Relaxed surfaces of YCo2B2 (I4/mmm)

Miller indices refer to the conventional cell with roughly a = 3.5 Å, c = 9.3 Å. A slab's termination, or an adsorbate's site, needn't be the most stable one. Unless it was free, the lattice is the bulk crystal's, which may come from another functional.

A (001) slab (12 B, 12 Co and 6 Y atoms), relaxed in PBEsol:
30
Lattice="4.966 0 0 0 4.966 0 0 0 29.2193" pbc="T T F"
Y 0 0 7.943
B 2.483 0 9.105
B 0 2.483 9.109
Co 1.265 1.264 9.983
Co 3.701 1.264 9.983
Co 1.265 3.702 9.983
Co 3.701 3.702 9.983
B 0 0 10.878
B 2.483 2.483 10.973
Y 2.483 0 12.295
Y 0 2.483 12.295
B 0 0 13.668
B 2.483 2.483 13.676
Co 1.241 1.241 14.61
Co 3.725 1.241 14.61
Co 1.241 3.724 14.61
Co 3.725 3.724 14.61
B 2.483 0 15.544
B 0 2.483 15.551
Y 0 0 16.924
Y 2.483 2.483 16.924
B 2.483 0 18.246
B 0 2.483 18.342
Co 1.265 1.219 19.236
Co 3.701 1.219 19.236
Co 1.265 3.747 19.236
Co 3.701 3.747 19.236
B 0 0 20.11
B 2.483 2.483 20.115
Y 0 2.483 21.276

A (001) slab (6 B, 6 Co and 3 Y atoms), relaxed in PBEsol with the first 5 atoms held:
15
Lattice="3.5115 0 0 0 3.5115 0 0 0 27.8246" pbc="T T F"
B 1.756 1.756 12.29
Co 1.756 0 13.215
Co 0 1.756 13.215
B 0 0 14.14
Y 1.756 1.756 15.535
B 0 0 7.874
Co 1.756 0 8.581
Co 0 1.756 8.581
B 1.756 1.756 9.462
Y 0 0 10.899
B 0 0 16.948
Co 1.756 0 17.866
Co 0 1.756 17.866
B 1.756 1.756 18.885
Y 0 0 20.041

A (103) slab (12 B, 12 Co and 6 Y atoms), relaxed in PBEsol:
30
Lattice="3.5115 0 0 -1.7557 7.0193 0 0 0 28.0659" pbc="T T F"
Co 1.756 1.628 7.832
B 0 6.74 8.239
Y 1.756 4.39 8.288
B 0 2.262 8.46
Co 0 0.256 8.837
Co 0 5.893 9.981
B 0 3.915 10.356
Y 1.756 1.721 10.555
B 1.756 6.507 10.683
Co 1.756 4.57 11.106
Co 0 3.27 12.27
B 0 1.338 12.758
Y 0 6.123 12.884
B 1.756 3.878 12.961
Co 1.756 1.96 13.448
Co 0 0.653 14.618
B 1.756 5.755 15.105
Y 0 3.51 15.182
B 1.756 1.275 15.308
Co 0 6.363 15.796
Co 1.756 5.062 16.959
B 1.756 3.125 17.383
Y 0 0.892 17.511
B 0 5.718 17.71
Co 0 3.74 18.085
Co 1.756 2.357 19.229
B 1.756 0.352 19.606
B 0 2.892 19.827
Y 1.756 5.243 19.778
Co 0 0.985 20.234

A (105) slab (28 B, 28 Co and 14 Y atoms), relaxed in PBEsol:
70
Lattice="7.0229 0 0 -1.7557 9.9294 0 0 0 26.7858" pbc="T T F"
Y -0.001 0.188 7.894
B 5.265 2.344 8.25
B 1.759 2.353 8.255
Co 1.766 4.265 8.266
Co 5.26 4.254 8.262
Co 0 2.704 8.917
Co 3.513 2.652 8.932
B 0.004 4.733 8.972
B 3.51 4.672 9.028
Y 5.263 6.785 9.348
Y 1.756 6.868 9.289
Co 1.77 1.062 9.709
Co 5.253 1.06 9.709
B -0.029 8.989 9.697
B 3.541 8.987 9.697
B 0 1.495 10.511
B 3.511 1.494 10.525
Co 1.756 9.457 10.478
Co 5.267 9.448 10.555
Y 1.755 3.717 10.941
Y 5.268 3.701 10.948
B 0 5.904 11.279
B 3.512 5.894 11.277
Co -0.009 7.903 11.343
Co 3.52 7.901 11.342
Co 5.267 6.349 12.144
Co 1.756 6.352 12.131
B 1.756 8.335 12.133
B 5.267 8.341 12.215
Y 1.763 0.605 12.578
Y 5.26 0.599 12.578
B 0 2.812 12.996
B 3.512 2.818 13.02
Co 0 4.804 12.962
Co 3.511 4.802 12.964
Co 1.756 3.254 13.821
Co 5.267 3.253 13.823
B 1.755 5.239 13.765
B 5.267 5.245 13.789
Y 0.007 7.458 14.208
Y 3.504 7.452 14.208
Co 0 1.707 14.642
B 5.267 9.645 14.571
Co 3.511 1.705 14.655
B 1.756 9.65 14.653
Co 1.747 0.156 15.444
Co 5.276 0.153 15.443
B 1.756 2.162 15.509
B 5.267 2.152 15.506
Y 3.513 4.34 15.844
Y -0.001 4.355 15.838
Co 5.267 8.538 16.231
B 1.756 6.562 16.26
B 5.267 6.561 16.275
Co 1.756 8.529 16.308
Co 0.014 6.996 17.077
Co 3.497 6.995 17.077
B -0.029 8.999 17.089
B 3.541 8.997 17.089
Y 0.004 1.271 17.438
Y 3.512 1.188 17.497
B 5.263 3.324 17.814
B 1.757 3.385 17.758
Co 1.754 5.405 17.854
Co 5.267 5.352 17.869
Co 0.007 3.802 18.524
Co 3.501 3.791 18.52
B 0.003 5.713 18.536
B 3.508 5.704 18.531
Y 5.268 7.869 18.892

A (116) slab (16 B, 16 Co and 8 Y atoms), relaxed in PBEsol:
40
Lattice="4.966 0 0 0 8.7758 0 0 0 24.7471" pbc="T T F"
Y 0 0.449 7.894
B 0 3.464 7.862
Co 1.245 4.917 7.988
Co 3.721 4.917 7.988
B 0 6.405 8.376
B 2.483 1.074 8.939
Co 1.275 2.652 9.054
Co 3.691 2.652 9.054
Y 2.483 7.041 9.132
B 2.483 4.25 9.33
B 0 7.616 10.09
Co 1.232 0.486 10.36
Co 3.734 0.486 10.36
B 0 2.023 10.439
Y 0 4.827 10.468
B 2.483 5.618 11.594
Y 2.483 2.766 11.731
Co 1.227 7.174 11.677
Co 3.738 7.174 11.677
B 2.483 8.695 11.793
Y 0 0.724 13.016
B 0 3.57 12.954
Co 1.256 5.091 13.07
Co 3.71 5.091 13.07
B 0 6.647 13.153
B 2.483 1.467 14.308
Y 2.483 7.439 14.279
Co 1.251 3.003 14.387
Co 3.715 3.003 14.387
B 2.483 4.65 14.657
B 0 8.015 15.417
Y 0 5.224 15.615
Co 1.208 0.838 15.694
Co 3.758 0.838 15.694
B 0 2.416 15.808
B 2.483 5.86 16.371
Co 1.238 7.348 16.759
Co 3.728 7.348 16.759
B 2.483 0.026 16.886
Y 2.483 3.04 16.853
